Relaxed structures from a DFT study of these cases:
- F in place of one Ir atom in the top plane of the stepped Ir(211) surface
- F in place of one Ir atom 0.7 Å below the stepped Ir(211) surface
- F in place of one Ir atom 2.2 Å below the stepped Ir(211) surface
- F in place of one Ir atom 4.6 Å below the stepped Ir(211) surface

They can include metastable forms, forms that only their symmetry keeps from distorting, and reference structures, such as a clean host or a free molecule. Many lattices were held, and may come from another functional. Learned potentials proposed many of the starting structures, and made any amorphous part.

A slab (1 F and 55 Ir atoms), relaxed in rev-vdW-DF2 with the first 16 atoms held:
56
Lattice="8.6346 0 0 -1.7269 8.4602 0 0 0 23.7" pbc="T T F"
Ir 4.317 1.762 5.5
Ir 6.044 3.878 5.5
Ir -0.864 5.993 5.5
Ir 0.864 8.108 5.5
Ir 6.908 1.41 6.288
Ir 0 3.525 6.288
Ir 1.727 5.64 6.288
Ir 3.454 7.755 6.288
Ir 0.864 1.058 7.076
Ir 2.59 3.173 7.076
Ir 4.317 5.288 7.076
Ir 6.044 7.403 7.076
Ir 3.454 0.705 7.865
Ir 5.181 2.82 7.865
Ir 6.908 4.935 7.865
Ir 0 7.05 7.865
Ir 6.061 0.332 8.628
Ir 7.788 2.446 8.629
Ir 0.887 4.571 8.629
Ir 2.614 6.685 8.628
Ir 1.741 2.104 9.426
Ir 3.47 4.219 9.431
Ir 5.19 6.338 9.433
Ir -1.713 8.446 9.431
Ir 4.33 1.756 10.213
Ir 6.056 3.876 10.19
Ir -0.86 5.982 10.19
Ir 0.872 8.096 10.213
Ir 6.914 1.407 10.972
Ir -0.009 3.532 10.995
Ir 1.731 5.634 10.972
Ir 3.466 7.745 10.992
Ir 0.871 1.06 11.779
Ir 2.59 3.165 11.779
Ir 4.315 5.281 11.782
Ir 6.05 7.406 11.782
Ir 6.905 4.938 12.528
Ir 3.472 0.691 12.564
Ir 5.16 2.796 12.573
Ir 0.02 7.076 12.573
Ir 7.782 2.44 13.3
Ir 0.893 4.578 13.3
Ir 6.061 0.309 13.394
Ir 2.637 6.69 13.393
Ir 5.212 6.32 14.115
Ir 1.733 2.11 14.166
Ir 3.468 4.239 14.181
Ir 6.902 8.445 14.181
Ir 6.036 3.894 14.849
Ir -0.881 5.998 14.849
Ir 4.345 1.792 14.864
Ir 0.841 8.075 14.864
Ir 6.967 1.534 15.568
Ir -0.063 3.577 15.561
Ir 1.618 5.558 15.568
F 3.595 0.59 16.494

A slab (1 F and 55 Ir atoms), relaxed in rev-vdW-DF2 with the first 16 atoms held:
56
Lattice="8.6346 0 0 -1.7269 8.4602 0 0 0 23.7" pbc="T T F"
Ir 4.317 1.762 5.5
Ir 6.044 3.878 5.5
Ir -0.864 5.993 5.5
Ir 0.864 8.108 5.5
Ir 6.908 1.41 6.288
Ir 0 3.525 6.288
Ir 1.727 5.64 6.288
Ir 3.454 7.755 6.288
Ir 0.864 1.058 7.076
Ir 2.59 3.173 7.076
Ir 4.317 5.288 7.076
Ir 6.044 7.403 7.076
Ir 3.454 0.705 7.865
Ir 5.181 2.82 7.865
Ir 6.908 4.935 7.865
Ir 0 7.05 7.865
Ir 6.064 0.333 8.629
Ir 7.786 2.448 8.63
Ir 0.886 4.572 8.632
Ir 2.618 6.687 8.627
Ir 1.742 2.102 9.427
Ir 3.47 4.219 9.429
Ir 5.192 6.336 9.433
Ir -1.713 8.452 9.432
Ir 4.329 1.751 10.204
Ir 6.05 3.866 10.2
Ir -0.854 5.994 10.204
Ir 0.876 8.099 10.206
Ir 6.921 1.407 10.979
Ir 0.005 3.542 10.968
Ir 1.738 5.638 10.98
Ir 3.466 7.754 11.005
Ir 0.866 1.067 11.785
Ir 2.591 3.167 11.78
Ir 4.314 5.284 11.781
Ir 6.043 7.405 11.778
Ir 5.174 2.811 12.531
Ir 6.905 4.93 12.531
Ir -0.001 7.057 12.542
Ir 3.467 0.69 12.566
Ir 7.776 2.429 13.336
Ir 0.883 4.558 13.304
Ir 6.069 0.321 13.413
Ir 2.642 6.698 13.394
Ir 5.214 6.312 14.109
Ir 1.76 2.09 14.207
Ir 3.462 4.237 14.188
Ir -1.725 8.447 14.161
Ir 4.301 1.782 14.825
Ir 6.035 3.856 14.847
Ir -0.88 6.005 14.847
Ir 0.862 8.088 14.836
Ir 6.903 1.499 15.629
Ir -0.064 3.593 15.56
Ir 1.609 5.609 15.554
F 6.866 0.787 17.408

A slab (1 F and 55 Ir atoms), relaxed in rev-vdW-DF2 with the first 16 atoms held:
56
Lattice="8.6346 0 0 -1.7269 8.4602 0 0 0 23.7" pbc="T T F"
Ir 4.317 1.762 5.5
Ir 6.044 3.878 5.5
Ir -0.864 5.993 5.5
Ir 0.864 8.108 5.5
Ir 6.908 1.41 6.288
Ir 0 3.525 6.288
Ir 1.727 5.64 6.288
Ir 3.454 7.755 6.288
Ir 0.864 1.058 7.076
Ir 2.59 3.173 7.076
Ir 4.317 5.288 7.076
Ir 6.044 7.403 7.076
Ir 3.454 0.705 7.865
Ir 5.181 2.82 7.865
Ir 6.908 4.935 7.865
Ir 0 7.05 7.865
Ir 6.062 0.338 8.626
Ir 7.793 2.45 8.609
Ir 0.887 4.569 8.627
Ir 2.611 6.682 8.619
Ir 1.74 2.104 9.432
Ir 3.471 4.222 9.434
Ir 5.193 6.337 9.429
Ir -1.716 8.451 9.43
Ir 4.326 1.755 10.214
Ir 6.055 3.875 10.199
Ir -0.868 5.991 10.208
Ir 0.867 8.097 10.205
Ir 6.914 1.406 10.966
Ir 0.008 3.525 10.972
Ir 1.726 5.64 10.979
Ir 3.463 7.753 10.967
Ir 0.871 1.055 11.783
Ir 2.605 3.165 11.793
Ir 4.332 5.287 11.787
Ir 6.051 7.401 11.791
Ir 6.905 4.942 12.524
Ir 3.476 0.719 12.591
Ir 5.17 2.8 12.579
Ir 0.001 7.086 12.584
Ir 6.036 0.361 13.311
Ir 7.786 2.444 13.31
Ir 0.883 4.571 13.318
Ir 2.635 6.68 13.321
Ir 1.729 2.114 14.117
Ir 3.48 4.221 14.137
Ir 0.022 0.004 14.201
Ir 5.17 6.36 14.236
Ir 6.06 3.897 14.821
Ir -0.877 5.985 14.865
Ir 0.855 8.069 14.855
Ir 6.812 1.442 15.523
Ir 3.456 7.875 15.54
Ir -0.058 3.561 15.567
Ir 1.668 5.6 15.559
F 3.642 0.199 16.737

A slab (1 F and 55 Ir atoms), relaxed in rev-vdW-DF2 with the first 16 atoms held:
56
Lattice="8.6346 0 0 -1.7269 8.4602 0 0 0 23.7" pbc="T T F"
Ir 4.317 1.762 5.5
Ir 6.044 3.878 5.5
Ir -0.864 5.993 5.5
Ir 0.864 8.108 5.5
Ir 6.908 1.41 6.288
Ir 0 3.525 6.288
Ir 1.727 5.64 6.288
Ir 3.454 7.755 6.288
Ir 0.864 1.058 7.076
Ir 2.59 3.173 7.076
Ir 4.317 5.288 7.076
Ir 6.044 7.403 7.076
Ir 3.454 0.705 7.865
Ir 5.181 2.82 7.865
Ir 6.908 4.935 7.865
Ir 0 7.05 7.865
Ir 6.062 0.338 8.625
Ir 7.794 2.451 8.618
Ir 0.886 4.565 8.628
Ir 2.611 6.679 8.618
Ir 1.741 2.1 9.437
Ir 3.471 4.219 9.437
Ir 5.192 6.341 9.422
Ir -1.721 8.45 9.422
Ir 4.329 1.753 10.211
Ir 6.055 3.876 10.196
Ir -0.866 5.995 10.21
Ir 0.867 8.097 10.196
Ir 6.915 1.405 10.969
Ir 0.006 3.525 10.978
Ir 1.727 5.634 10.979
Ir 3.46 7.748 10.969
Ir 0.88 1.06 11.807
Ir 2.601 3.163 11.798
Ir 4.317 5.27 11.807
Ir 6.043 7.403 11.779
Ir 6.896 4.94 12.531
Ir -0.008 7.06 12.532
Ir 3.473 0.716 12.57
Ir 5.173 2.798 12.57
Ir 6.029 0.364 13.309
Ir 7.798 2.438 13.324
Ir 0.883 4.565 13.335
Ir 2.624 6.676 13.324
Ir 1.702 2.031 14.174
Ir 3.53 4.27 14.174
Ir 5.203 6.344 14.188
Ir -1.722 8.438 14.187
Ir 6.097 3.887 14.827
Ir 0.864 8.053 14.827
Ir -0.865 5.994 14.864
Ir 6.742 1.426 15.526
Ir 3.405 7.913 15.526
F 3.103 2.754 15.642
Ir -0.061 3.582 15.577
Ir 1.659 5.688 15.578

A slab (1 F and 55 Ir atoms), relaxed in rev-vdW-DF2 with the first 16 atoms held:
56
Lattice="8.6346 0 0 -1.7269 8.4602 0 0 0 23.7" pbc="T T F"
Ir 4.317 1.762 5.5
Ir 6.044 3.878 5.5
Ir -0.864 5.993 5.5
Ir 0.864 8.108 5.5
Ir 6.908 1.41 6.288
Ir 0 3.525 6.288
Ir 1.727 5.64 6.288
Ir 3.454 7.755 6.288
Ir 0.864 1.058 7.076
Ir 2.59 3.173 7.076
Ir 4.317 5.288 7.076
Ir 6.044 7.403 7.076
Ir 3.454 0.705 7.865
Ir 5.181 2.82 7.865
Ir 6.908 4.935 7.865
Ir 0 7.05 7.865
Ir 6.063 0.337 8.63
Ir 7.79 2.447 8.621
Ir 0.885 4.565 8.618
Ir 2.614 6.684 8.621
Ir 1.742 2.1 9.431
Ir 3.472 4.218 9.431
Ir 5.19 6.337 9.428
Ir -1.717 8.453 9.428
Ir 4.328 1.754 10.212
Ir 6.055 3.874 10.199
Ir -0.867 5.995 10.215
Ir 0.87 8.098 10.199
Ir 6.912 1.406 10.977
Ir 0.007 3.533 10.964
Ir 1.721 5.632 10.964
Ir 3.459 7.752 10.977
Ir 0.87 1.059 11.782
Ir 2.6 3.165 11.795
Ir 4.317 5.281 11.782
Ir 6.043 7.404 11.783
Ir 6.896 4.938 12.534
Ir -0.005 7.061 12.534
Ir 3.473 0.722 12.584
Ir 5.168 2.798 12.584
Ir 6.034 0.361 13.319
Ir 0.887 4.564 13.32
Ir 7.787 2.411 13.358
Ir 2.649 6.694 13.358
Ir 1.743 2.095 14.132
Ir 3.477 4.218 14.133
Ir 5.2 6.317 14.187
Ir -1.695 8.447 14.187
Ir 6.084 3.888 14.825
Ir 0.861 8.066 14.826
Ir -0.864 5.993 14.862
Ir 6.785 1.464 15.551
Ir -0.022 3.584 15.572
Ir 1.664 5.649 15.572
Ir 3.377 7.865 15.551
F 5.876 0.49 17.204

A slab (1 F and 55 Ir atoms), relaxed in rev-vdW-DF2 with the first 16 atoms held:
56
Lattice="8.6346 0 0 -1.7269 8.4602 0 0 0 23.7" pbc="T T F"
Ir 4.317 1.762 5.5
Ir 6.044 3.878 5.5
Ir -0.864 5.993 5.5
Ir 0.864 8.108 5.5
Ir 6.908 1.41 6.288
Ir 0 3.525 6.288
Ir 1.727 5.64 6.288
Ir 3.454 7.755 6.288
Ir 0.864 1.058 7.076
Ir 2.59 3.173 7.076
Ir 4.317 5.288 7.076
Ir 6.044 7.403 7.076
Ir 3.454 0.705 7.865
Ir 5.181 2.82 7.865
Ir 6.908 4.935 7.865
Ir 0 7.05 7.865
Ir 6.064 0.336 8.627
Ir 7.79 2.445 8.639
Ir 0.879 4.57 8.619
Ir 2.616 6.684 8.638
Ir 1.741 2.108 9.435
Ir 3.464 4.218 9.435
Ir 5.191 6.337 9.43
Ir -1.717 8.452 9.43
Ir 4.337 1.746 10.221
Ir 6.047 3.876 10.198
Ir -0.877 6.004 10.213
Ir 0.865 8.105 10.197
Ir 6.947 1.453 10.95
Ir 0.02 3.533 10.975
Ir 1.724 5.619 10.975
Ir 3.419 7.708 10.95
Ir 0.849 1.046 11.8
Ir 2.605 3.161 11.796
Ir 4.327 5.304 11.8
Ir 6.092 7.364 11.786
Ir 3.444 0.705 12.547
Ir 5.179 2.83 12.547
Ir 6.906 4.933 12.534
Ir 0.002 7.053 12.534
F 6.204 0.224 12.841
Ir 7.812 2.484 13.321
Ir 0.897 4.556 13.326
Ir 2.583 6.656 13.321
Ir 1.753 2.103 14.207
Ir 3.472 4.208 14.207
Ir 5.193 6.32 14.239
Ir -1.699 8.454 14.24
Ir 4.38 1.712 14.803
Ir 6.046 3.856 14.843
Ir 0.886 8.111 14.843
Ir -0.866 5.995 14.851
Ir 6.882 1.397 15.457
Ir 3.462 7.784 15.456
Ir -0.055 3.569 15.576
Ir 1.674 5.686 15.576

A slab (1 F and 55 Ir atoms), relaxed in rev-vdW-DF2 with the first 16 atoms held:
56
Lattice="8.6346 0 0 -1.7269 8.4602 0 0 0 23.7" pbc="T T F"
Ir 4.317 1.762 5.5
Ir 6.044 3.878 5.5
Ir -0.864 5.993 5.5
Ir 0.864 8.108 5.5
Ir 6.908 1.41 6.288
Ir 0 3.525 6.288
Ir 1.727 5.64 6.288
Ir 3.454 7.755 6.288
Ir 0.864 1.058 7.076
Ir 2.59 3.173 7.076
Ir 4.317 5.288 7.076
Ir 6.044 7.403 7.076
Ir 3.454 0.705 7.865
Ir 5.181 2.82 7.865
Ir 6.908 4.935 7.865
Ir 0 7.05 7.865
Ir 6.058 0.331 8.61
Ir 7.795 2.458 8.609
Ir 0.9 4.581 8.656
Ir 2.6 6.662 8.656
Ir 1.741 2.122 9.432
Ir 3.448 4.235 9.44
Ir 5.177 6.33 9.432
Ir -1.713 8.449 9.424
Ir 4.32 1.759 10.192
Ir 6.048 3.876 10.192
Ir -0.842 5.99 10.194
Ir 0.87 8.086 10.194
Ir 6.914 1.405 10.959
Ir -0.017 3.492 10.958
Ir 3.482 7.778 10.958
F 1.715 5.649 11.518
Ir 0.866 1.064 11.78
Ir 2.602 3.14 11.783
Ir 4.351 5.282 11.783
Ir 6.038 7.399 11.781
Ir 3.447 0.689 12.517
Ir 5.175 2.824 12.528
Ir 6.922 4.945 12.517
Ir -0.062 7.1 12.552
Ir 6.079 0.344 13.305
Ir 7.786 2.435 13.304
Ir 0.861 4.54 13.321
Ir 2.631 6.708 13.322
Ir 1.756 2.092 14.2
Ir 3.464 4.221 14.151
Ir 5.209 6.321 14.201
Ir -1.725 8.458 14.183
Ir 4.329 1.757 14.847
Ir 6.052 3.866 14.847
Ir -0.868 6.002 14.855
Ir 0.853 8.11 14.855
Ir -0.036 3.595 15.52
Ir 3.378 7.777 15.52
Ir 6.86 1.449 15.57
Ir 1.67 5.687 15.553

A slab (1 F and 55 Ir atoms), relaxed in rev-vdW-DF2 with the first 16 atoms held:
56
Lattice="8.6346 0 0 -1.7269 8.4602 0 0 0 23.7" pbc="T T F"
Ir 4.317 1.762 5.5
Ir 6.044 3.878 5.5
Ir -0.864 5.993 5.5
Ir 0.864 8.108 5.5
Ir 6.908 1.41 6.288
Ir 0 3.525 6.288
Ir 1.727 5.64 6.288
Ir 3.454 7.755 6.288
Ir 0.864 1.058 7.076
Ir 2.59 3.173 7.076
Ir 4.317 5.288 7.076
Ir 6.044 7.403 7.076
Ir 3.454 0.705 7.865
Ir 5.181 2.82 7.865
Ir 6.908 4.935 7.865
Ir 0 7.05 7.865
Ir 6.07 0.341 8.622
Ir 7.788 2.445 8.622
Ir 0.861 4.536 8.589
Ir 2.636 6.709 8.589
Ir 1.741 2.12 9.442
Ir 3.498 4.194 9.416
Ir 5.179 6.331 9.442
Ir -1.709 8.446 9.431
Ir 4.326 1.75 10.202
Ir 6.059 3.871 10.201
Ir -0.859 5.985 10.202
Ir 0.871 8.104 10.201
F 1.85 5.545 10.564
Ir 6.921 1.399 10.982
Ir -0.011 3.497 10.977
Ir 3.48 7.772 10.978
Ir 0.875 1.048 11.792
Ir 2.595 3.162 11.804
Ir 4.33 5.285 11.805
Ir 6.056 7.394 11.793
Ir 3.449 0.689 12.525
Ir 5.179 2.822 12.532
Ir 6.924 4.943 12.525
Ir 0.026 7.03 12.508
Ir 6.081 0.325 13.315
Ir 7.806 2.437 13.315
Ir 0.89 4.585 13.285
Ir 2.594 6.672 13.286
Ir 1.752 2.094 14.198
Ir 3.462 4.224 14.166
Ir 5.207 6.324 14.199
Ir -1.704 8.442 14.193
Ir 4.33 1.758 14.845
Ir 6.053 3.867 14.845
Ir -0.85 5.99 14.856
Ir 0.868 8.096 14.856
Ir -0.05 3.561 15.538
Ir 3.408 7.798 15.538
Ir 6.861 1.448 15.572
Ir 1.675 5.682 15.55
